Relaxed structures: Ag(111) on ZrO2(001) (baddeleyite structure)

The metal film is strained to fit the substrate, and the learned potential PET-MAD placed it. DFT then relaxed the substrate's upper half and the film's two nearest planes, with the rest of the film rigid.

The substrate's slab alone (64 O and 32 Zr atoms), relaxed in r2SCAN+rVV10:
96
Lattice="5.1307 0 0 0 20.9295 0 0 0 30.1796" pbc="T T F"
O 1.502 1.522 5.5
O 1.502 6.755 5.5
O 1.502 11.987 5.5
O 1.502 17.219 5.5
O 3.831 4.196 5.853
O 3.831 9.428 5.853
O 3.831 14.66 5.853
O 3.831 19.893 5.853
Zr 0.28 0.241 6.417
Zr 0.28 5.473 6.417
Zr 0.28 10.706 6.417
Zr 0.28 15.938 6.417
Zr 2.656 2.785 6.655
Zr 2.656 8.018 6.655
Zr 2.656 13.25 6.655
Zr 2.656 18.483 6.655
O 4.166 1.551 7.164
O 4.166 6.784 7.164
O 4.166 12.016 7.164
O 4.166 17.248 7.164
O 1.073 3.913 7.59
O 1.073 9.145 7.59
O 1.073 14.378 7.59
O 1.073 19.61 7.59
O 1.43 1.223 8.071
O 1.43 6.456 8.071
O 1.43 11.688 8.071
O 1.43 16.92 8.071
O 3.413 3.55 8.598
O 3.413 8.783 8.598
O 3.413 14.015 8.598
O 3.413 19.247 8.598
Zr 5.085 2.394 9.004
Zr 5.085 7.626 9.004
Zr 5.085 12.858 9.004
Zr 5.085 18.091 9.004
Zr 2.214 4.996 9.369
Zr 2.214 10.229 9.369
Zr 2.214 15.461 9.369
Zr 2.214 20.693 9.369
O 3.872 0.945 9.763
O 3.872 6.177 9.763
O 3.872 11.409 9.763
O 3.872 16.642 9.763
O 0.624 3.881 10.402
O 0.624 9.114 10.402
O 0.624 14.346 10.402
O 0.624 19.578 10.402
O 1.077 1.329 10.714
O 1.077 6.562 10.714
O 1.077 11.794 10.714
O 1.077 17.026 10.714
O 3.002 4.274 11.239
O 3.002 9.506 11.239
O 3.002 14.738 11.239
O 3.002 19.971 11.239
Zr 4.639 0.237 11.675
Zr 4.639 5.469 11.675
Zr 4.639 10.702 11.675
Zr 4.639 15.934 11.675
Zr 1.778 2.849 12.033
Zr 1.778 8.081 12.033
Zr 1.778 13.313 12.033
Zr 1.778 18.546 12.033
O 3.437 1.673 12.448
O 3.437 6.905 12.448
O 3.437 12.138 12.448
O 3.437 17.37 12.448
O 0.306 4.016 12.957
O 0.306 9.249 12.957
O 0.306 14.481 12.957
O 0.306 19.713 12.957
O 0.647 1.33 13.477
O 0.647 6.562 13.477
O 0.647 11.794 13.477
O 0.647 17.027 13.477
O 2.706 3.705 13.861
O 2.706 8.937 13.861
O 2.706 14.169 13.861
O 2.706 19.402 13.861
Zr 4.199 2.454 14.391
Zr 4.199 7.686 14.391
Zr 4.199 12.918 14.391
Zr 4.199 18.151 14.391
Zr 1.453 5.004 14.624
Zr 1.453 10.237 14.624
Zr 1.453 15.469 14.624
Zr 1.453 20.701 14.624
O 3.021 1.054 15.202
O 3.021 6.287 15.202
O 3.021 11.519 15.202
O 3.021 16.751 15.202
O 0.226 3.724 15.535
O 0.226 8.956 15.535
O 0.226 14.188 15.535
O 0.226 19.421 15.535

The strained film alone (56 Ag atoms), relaxed in r2SCAN+rVV10:
56
Lattice="5.1307 0 0 0 20.9295 0 0 0 30.1796" pbc="T T F"
Ag 0.723 1.162 17.87
Ag 3.289 2.657 17.87
Ag 0.723 4.152 17.87
Ag 3.289 5.647 17.87
Ag 0.723 7.142 17.87
Ag 3.289 8.637 17.87
Ag 0.723 10.132 17.87
Ag 3.289 11.627 17.87
Ag 0.723 13.122 17.87
Ag 3.289 14.617 17.87
Ag 0.723 16.112 17.87
Ag 3.289 17.607 17.87
Ag 0.723 19.102 17.87
Ag 3.289 20.597 17.87
Ag 2.444 1.162 20.147
Ag 5.009 2.657 20.147
Ag 2.444 4.152 20.147
Ag 5.009 5.647 20.147
Ag 2.444 7.142 20.147
Ag 5.009 8.637 20.147
Ag 2.444 10.132 20.147
Ag 5.009 11.627 20.147
Ag 2.444 13.122 20.147
Ag 5.009 14.617 20.147
Ag 2.444 16.112 20.147
Ag 5.009 17.607 20.147
Ag 2.444 19.102 20.147
Ag 5.009 20.597 20.147
Ag 4.173 1.164 22.438
Ag 1.607 2.659 22.438
Ag 4.173 4.154 22.438
Ag 1.607 5.649 22.438
Ag 4.173 7.144 22.438
Ag 1.607 8.639 22.438
Ag 4.173 10.134 22.438
Ag 1.607 11.629 22.438
Ag 4.173 13.124 22.438
Ag 1.607 14.619 22.438
Ag 4.173 16.114 22.438
Ag 1.607 17.609 22.438
Ag 4.173 19.104 22.438
Ag 1.607 20.598 22.438
Ag 0.752 1.164 24.791
Ag 3.318 2.659 24.791
Ag 0.752 4.154 24.791
Ag 3.318 5.649 24.791
Ag 0.752 7.144 24.791
Ag 3.318 8.639 24.791
Ag 0.752 10.134 24.791
Ag 3.318 11.629 24.791
Ag 0.752 13.124 24.791
Ag 3.318 14.619 24.791
Ag 0.752 16.114 24.791
Ag 3.318 17.609 24.791
Ag 0.752 19.104 24.791
Ag 3.318 20.598 24.791
